Relaxed crystal structures

La6YS8 (Fm-3m), relaxed in r2SCAN+rVV10:
{"group": "Fm-3m", "cell": {"a": 11.664}, "sites": [["La", "24d", 0, 0.25, 0.25], ["Y", "4a", 0, 0, 0], ["S", "8c", 0.25, 0.25, 0.25], ["S", "24e", 0.238, 0, 0]]}

La7Te8 (Fm-3m), relaxed in r2SCAN+rVV10:
{"group": "Fm-3m", "cell": {"a": 12.884}, "sites": [["La", "24d", 0, 0.25, 0.25], ["La", "4a", 0, 0, 0], ["Te", "8c", 0.25, 0.25, 0.25], ["Te", "24e", 0.2545, 0, 0]]}

LaOsGe3 (I4mm), relaxed in r2SCAN+rVV10:
{"group": "I4mm", "cell": {"a": 4.432, "c": 10.157}, "sites": [["La", "2a", 0, 0, 0], ["Os", "2a", 0, 0, 0.6599], ["Ge", "2a", 0, 0, 0.427], ["Ge", "4b", 0, 0.5, 0.2614]]}

TlLa6Te8 (Fm-3m), relaxed in r2SCAN+rVV10:
{"group": "Fm-3m", "cell": {"a": 12.911}, "sites": [["La", "24d", 0, 0.25, 0.25], ["Tl", "4a", 0, 0, 0], ["Te", "8c", 0.25, 0.25, 0.25], ["Te", "24e", 0.2596, 0, 0]]}

La7Po8 (Fm-3m), relaxed in r2SCAN+rVV10:
{"group": "Fm-3m", "cell": {"a": 13.152}, "sites": [["La", "24d", 0, 0.25, 0.25], ["La", "4a", 0, 0, 0], ["Po", "8c", 0.25, 0.25, 0.25], ["Po", "24e", 0.2574, 0, 0]]}

La3Ac4Te8 (I4/mmm), relaxed in r2SCAN+rVV10:
{"group": "I4/mmm", "cell": {"a": 9.305, "c": 13.156}, "sites": [["La", "2a", 0, 0, 0], ["La", "4c", 0, 0.5, 0], ["Ac", "8f", 0.25, 0.25, 0.25], ["Te", "4d", 0, 0.5, 0.25], ["Te", "8h", 0.2508, 0.2508, 0], ["Te", "4e", 0, 0, 0.2509]]}

TlLa2I2 (P-3m1), relaxed in r2SCAN+rVV10:
{"group": "P-3m1", "cell": {"a": 4.43, "c": 11.497}, "sites": [["Tl", "1a", 0, 0, 0], ["La", "2d", "1/3", "2/3", 0.1741], ["I", "2d", "2/3", "1/3", 0.3518]]}

TlLa2I2 (R-3m), relaxed in r2SCAN:
{"group": "R-3m", "cell": {"a": 4.479, "c": 35.169}, "sites": [["Tl", "3a", 0, 0, 0], ["La", "6c", 0, 0, 0.39], ["I", "6c", 0, 0, 0.2187]]}

La4ThPo5 (I4/m), relaxed in r2SCAN:
{"group": "I4/m", "cell": {"a": 10.448, "c": 6.612}, "sites": [["Th", "2a", 0, 0, 0], ["La", "8h", 0.4033, 0.199, 0], ["Po", "2b", 0, 0, 0.5], ["Po", "8h", 0.1005, 0.2961, 0]]}

La3Ac4Po8 (R-3m), relaxed in r2SCAN+rVV10:
{"group": "R-3m", "cell": {"a": 9.488, "c": 23.037}, "sites": [["Ac", "3a", 0, 0, 0], ["Ac", "9e", 0.5, 0, 0], ["La", "9d", 0.5, 0, 0.5], ["Po", "6c", 0, 0, 0.2468], ["Po", "18h", 0.1713, 0.8287, 0.0888]]}

La7Te8 (P4332), relaxed in r2SCAN+rVV10:
{"group": "P4_332", "cell": {"a": 12.875}, "sites": [["La", "4a", 0.125, 0.125, 0.125], ["La", "12d", 0.125, 0.625, 0.625], ["La", "12d", 0.125, 0.3752, 0.8748], ["Te", "8c", 0.3745, 0.3745, 0.3745], ["Te", "24e", 0.1253, 0.1191, 0.3748]]}

La7Te8 (Cmcm), relaxed in r2SCAN+rVV10:
{"group": "Cmcm", "cell": {"a": 4.502, "b": 15.063, "c": 30.91}, "sites": [["Te", "4a", 0, 0, 0], ["La", "8f", 0, 0.6372, 0.0314], ["Te", "8f", 0, 0.2742, 0.0644], ["La", "8f", 0, 0.9152, 0.0932], ["Te", "8f", 0, 0.5461, 0.1308], ["La", "8f", 0, 0.1861, 0.1592], ["Te", "8f", 0, 0.8279, 0.1892], ["La", "4c", 0, 0.4306, 0.25], ["Te", "4c", 0, 0.0852, 0.25]]}
